Relaxed point defects in Ti2Mo2MnAlSi2 (I4/m)

Each is one defect in a periodic cell, named by the atoms that it adds and removes. Nearby atoms may have rearranged, and its site needn't be the most stable one. Unless it was free, the lattice is the bulk crystal's, which may come from another functional.

One Ti vacancy (Al8Mn8Mo16Si16Ti15, net moment 0.5 μB), relaxed in r2SCAN:
63
Lattice="-9.7278 -0.0027 0.0035 -0.0035 -0.0045 9.7932 0.0009 9.7258 4.8921" pbc="T T T"
Mn -4.857 -0.001 1.249
Al -9.696 0.12 1.219
Mo -7.505 0.784 2.444
Ti -5.682 2.637 2.436
Ti -2.629 4.068 2.42
Si -3.281 1.555 2.462
Mo -0.744 2.254 2.489
Si -8.195 3.34 2.48
Mn -4.868 0.003 3.648
Al -9.721 0.004 3.656
Al -4.868 4.86 3.681
Mn -0.005 4.887 3.699
Ti -2.22 0.808 4.901
Si -6.409 1.522 4.896
Ti -8.94 2.241 4.901
Mo -4.138 2.646 4.897
Si -1.602 3.323 4.89
Mo -7.078 4.101 4.9
Mo -2.665 5.643 4.895
Si -8.157 6.421 4.898
Mo -5.61 7.068 4.899
Ti -0.791 7.587 4.892
Si -3.334 8.189 4.893
Ti -7.481 8.887 4.891
Al -9.72 0 6.142
Mn -4.87 0.009 6.15
Al -4.869 4.86 6.112
Mn -0.005 4.879 6.087
Si -3.283 1.553 7.341
Mo -0.743 2.251 7.297
Si -8.196 3.34 7.319
Si -1.523 6.397 7.329
Mo -8.981 7.546 7.328
Si -6.434 8.17 7.344
Mo -2.187 8.962 7.336
Mo -7.507 0.784 7.35
Ti -5.682 2.636 7.353
Ti -2.63 4.064 7.363
Ti -7.107 5.667 7.36
Ti -4.042 7.07 7.37
Al -9.697 0.118 8.579
Al -4.9 4.837 8.592
Mn -0.023 4.849 8.584
Ti -2.288 0.775 9.794
Si -6.425 1.495 9.792
Mo -4.105 2.64 9.795
Si -1.499 3.246 9.785
Mo -7.129 4.059 9.795
Mo -2.675 5.601 9.791
Si -8.19 6.397 9.795
Mo -5.638 7.04 9.797
Ti -0.844 7.518 9.785
Si -3.356 8.2 9.792
Ti -7.495 8.908 9.788
Al -4.903 4.837 10.996
Mn -0.024 4.843 10.998
Ti -7.111 5.664 12.235
Si -1.526 6.397 12.25
Ti -4.046 7.067 12.219
Si -6.438 8.168 12.233
Mo -2.187 8.961 12.246
Mo -8.983 7.543 12.25
Mn -4.859 9.716 13.439

One Mo vacancy (Al8Mn8Mo15Si16Ti16, net moment 0.1 μB), relaxed in r2SCAN:
63
Lattice="-9.7278 -0.0027 0.0035 -0.0035 -0.0045 9.7932 0.0009 9.7258 4.8921" pbc="T T T"
Al -0.049 0.006 1.224
Mo -7.533 0.763 2.43
Mo -0.773 2.209 2.404
Ti -5.694 2.608 2.403
Ti -2.582 4.07 2.446
Si -8.204 3.338 2.466
Si -3.305 1.546 2.557
Al -0.001 0.007 3.654
Al -4.858 4.831 3.675
Mn -9.725 4.86 3.7
Ti -2.228 0.777 4.901
Si -6.402 1.506 4.889
Ti -8.908 2.211 4.906
Mo -4.129 2.621 4.896
Si -1.579 3.29 4.894
Mo -7.058 4.071 4.903
Mo -2.667 5.618 4.89
Si -8.138 6.41 4.902
Mo -5.596 7.071 4.897
Ti -0.815 7.503 4.888
Si -3.322 8.229 4.898
Ti -7.529 8.92 4.892
Al -0.003 0.002 6.142
Al -4.854 4.837 6.117
Mn -9.726 4.856 6.095
Mn -4.867 9.693 6.162
Si -3.31 1.544 7.245
Si -8.209 3.339 7.341
Ti -2.581 4.065 7.344
Si -1.519 6.4 7.323
Mo -8.973 7.522 7.337
Si -6.444 8.149 7.329
Mo -2.22 8.959 7.344
Mo -7.534 0.763 7.366
Mo -0.773 2.207 7.393
Ti -5.698 2.607 7.363
Ti -7.073 5.656 7.359
Ti -4.044 7.054 7.352
Mn -4.885 9.681 8.549
Al -0.049 0.007 8.571
Al -4.819 4.788 8.599
Mn -9.694 4.898 8.592
Ti -2.368 0.914 9.797
Si -6.321 1.493 9.787
Ti -8.877 2.189 9.803
Si -1.506 3.375 9.793
Mo -7.053 4.081 9.797
Mo -2.628 5.658 9.789
Si -8.135 6.426 9.795
Mo -5.603 7.01 9.794
Ti -0.821 7.516 9.786
Si -3.345 8.189 9.799
Ti -7.493 8.911 9.789
Al -4.822 4.795 10.989
Mn -9.688 4.891 10.996
Mn -4.891 9.689 11.031
Ti -7.078 5.653 12.235
Si -1.519 6.396 12.247
Ti -4.047 7.049 12.242
Mo -8.976 7.519 12.248
Si -6.446 8.145 12.247
Mo -2.223 8.96 12.246
Mn -4.868 9.685 13.42

One Mn vacancy (Al8Mn7Mo16Si16Ti16, net moment 2.6 μB), relaxed in r2SCAN:
63
Lattice="-9.7278 -0.0027 0.0035 -0.0035 -0.0045 9.7932 0.0009 9.7258 4.8921" pbc="T T T"
Ti -5.692 2.645 2.447
Si -8.218 3.327 2.368
Ti -2.652 4.05 2.448
Mo -7.534 0.757 2.464
Si -3.305 1.547 2.454
Mo -0.767 2.166 2.469
Mn -9.727 4.862 3.564
Al -4.864 4.859 3.689
Ti -2.229 0.81 4.906
Si -6.397 1.518 4.903
Ti -8.907 2.222 4.887
Mo -4.115 2.653 4.902
Si -1.569 3.313 4.886
Mo -7.066 4.093 4.894
Mo -2.664 5.629 4.892
Si -8.16 6.41 4.893
Mo -5.614 7.067 4.905
Ti -0.824 7.497 4.871
Si -3.334 8.207 4.904
Ti -7.498 8.916 4.899
Al -9.726 0.012 6.144
Al -4.866 4.86 6.113
Mn -0.001 4.859 6.093
Mn -4.865 9.719 6.15
Al -0.005 9.705 6.136
Mn -4.867 0.005 6.153
Si -6.438 8.166 7.35
Mo -7.524 0.771 7.361
Si -3.292 1.555 7.353
Mo -0.752 2.202 7.361
Ti -5.687 2.644 7.352
Si -8.208 3.343 7.36
Ti -2.632 4.049 7.366
Ti -7.101 5.67 7.375
Si -1.525 6.376 7.352
Ti -4.044 7.075 7.353
Mo -8.98 7.515 7.355
Mo -2.207 8.943 7.352
Mn -4.869 9.72 8.55
Mn -4.861 -0.003 8.556
Al -0.005 0.008 8.57
Al -4.865 4.86 8.581
Al -0.001 9.712 8.564
Mn -0.003 4.864 8.7
Ti -2.232 0.814 9.807
Si -6.389 1.506 9.806
Ti -8.913 2.201 9.813
Mo -4.112 2.655 9.785
Mo -7.028 4.072 9.793
Mo -2.704 5.649 9.789
Mo -5.623 7.063 9.789
Ti -0.821 7.511 9.802
Si -3.343 8.212 9.804
Ti -7.499 8.904 9.799
Si -1.548 3.348 9.897
Si -8.183 6.367 9.906
Al -4.865 4.86 11.012
Si -1.508 6.39 12.149
Ti -7.078 5.668 12.248
Si -6.422 8.173 12.241
Ti -4.035 7.073 12.251
Mo -8.96 7.556 12.26
Mo -2.198 8.96 12.254

One Al vacancy (Al7Mn8Mo16Si16Ti16, net moment 0.4 μB), relaxed in r2SCAN:
63
Lattice="-9.7278 -0.0027 0.0035 -0.0035 -0.0045 9.7932 0.0009 9.7258 4.8921" pbc="T T T"
Mn -4.865 0.001 1.238
Mo -7.54 0.771 2.373
Si -3.306 1.552 2.447
Mo -0.764 2.212 2.415
Ti -5.711 2.631 2.439
Si -8.227 3.363 2.472
Ti -2.613 4.058 2.451
Al -0.002 0 3.481
Al -4.859 4.855 3.681
Mn -0.02 4.883 3.704
Ti -2.213 0.793 4.882
Si -6.4 1.517 4.889
Ti -8.919 2.195 4.881
Mo -4.115 2.641 4.877
Si -1.578 3.296 4.899
Mo -7.074 4.081 4.887
Mo -2.653 5.633 4.905
Si -8.158 6.415 4.891
Mo -5.613 7.074 4.893
Si -3.334 8.211 4.867
Ti -0.81 7.535 4.987
Ti -7.508 8.928 4.959
Mn -4.867 -0.001 6.14
Al -0.002 -0.003 6.121
Mn -9.722 4.831 6.102
Al -4.868 4.861 6.104
Ti -5.673 2.633 7.34
Ti -2.636 4.045 7.345
Ti -7.117 5.665 7.35
Ti -4.018 7.09 7.34
Mo -8.966 7.514 7.3
Si -6.421 8.171 7.34
Mo -2.194 8.951 7.273
Mo -7.54 0.762 7.359
Si -3.276 1.541 7.353
Mo -0.738 2.188 7.375
Si -8.194 3.316 7.366
Si -1.502 6.358 7.354
Mn -4.862 9.721 8.531
Mn -9.71 4.846 8.603
Al -4.872 4.863 8.577
Si -6.395 1.509 9.762
Mo -4.116 2.643 9.784
Si -1.571 3.305 9.785
Mo -7.078 4.085 9.806
Mo -2.658 5.637 9.779
Si -8.151 6.423 9.802
Mo -5.616 7.079 9.777
Ti -0.811 7.525 9.764
Si -3.33 8.201 9.788
Ti -7.519 8.926 9.768
Ti -2.215 0.791 9.865
Ti -8.921 2.183 9.901
Al -4.863 4.857 11.001
Mn -0.006 4.882 10.996
Ti -7.097 5.67 12.247
Ti -4.058 7.083 12.243
Si -6.455 8.174 12.239
Si -1.538 6.399 12.252
Mo -8.995 7.526 12.262
Mo -2.19 8.952 12.253
Mn -4.867 9.718 13.434
Al -9.728 9.718 13.544

One Si vacancy (Al8Mn8Mo16Si15Ti16, net moment 0.3 μB), relaxed in r2SCAN:
63
Lattice="-9.7278 -0.0027 0.0035 -0.0035 -0.0045 9.7932 0.0009 9.7258 4.8921" pbc="T T T"
Al -0.019 0.016 1.231
Mo -7.535 0.754 2.448
Si -3.305 1.544 2.448
Ti -5.702 2.634 2.442
Si -8.222 3.328 2.449
Ti -2.646 4.051 2.447
Mo -0.769 2.189 2.468
Al -4.881 4.852 3.683
Mn -0.01 4.86 3.696
Ti -2.228 0.803 4.897
Si -6.416 1.468 4.894
Ti -8.93 2.196 4.903
Mo -4.139 2.636 4.895
Si -1.593 3.301 4.895
Mo -7.077 4.066 4.897
Mo -2.68 5.624 4.897
Si -8.145 6.393 4.896
Mo -5.623 7.066 4.898
Ti -0.817 7.496 4.891
Si -3.345 8.205 4.894
Ti -7.508 8.919 4.893
Al -4.883 4.851 6.111
Mn -0.01 4.856 6.095
Mn -4.883 9.712 6.144
Mo -7.538 0.75 7.346
Si -3.306 1.541 7.346
Mo -0.769 2.186 7.328
Ti -5.702 2.632 7.348
Si -8.222 3.325 7.349
Ti -2.65 4.049 7.344
Si -1.527 6.376 7.35
Ti -4.052 7.071 7.334
Mo -8.998 7.531 7.27
Mo -2.211 8.938 7.334
Ti -7.125 5.649 7.371
Si -6.457 8.146 7.381
Mn -4.859 9.698 8.543
Al -0.022 0.013 8.561
Mn -9.691 4.889 8.612
Al -4.887 4.861 8.584
Al -0.005 9.691 8.554
Ti -2.25 0.809 9.794
Si -6.4 1.515 9.793
Ti -8.914 2.224 9.798
Mo -4.121 2.648 9.787
Si -1.575 3.319 9.793
Mo -7.097 4.068 9.795
Mo -2.658 5.646 9.792
Mo -5.579 7.097 9.796
Ti -0.676 7.405 9.788
Si -3.285 8.19 9.789
Ti -7.54 8.822 9.793
Mn -9.693 4.888 10.978
Al -4.887 4.859 11.002
Mn -4.861 9.704 11.035
Al -0.007 9.689 11.021
Ti -7.124 5.646 12.222
Si -1.527 6.374 12.233
Si -6.456 8.145 12.201
Mo -2.212 8.935 12.24
Ti -4.051 7.068 12.254
Mo -8.996 7.532 12.308
Mn -4.886 9.704 13.435
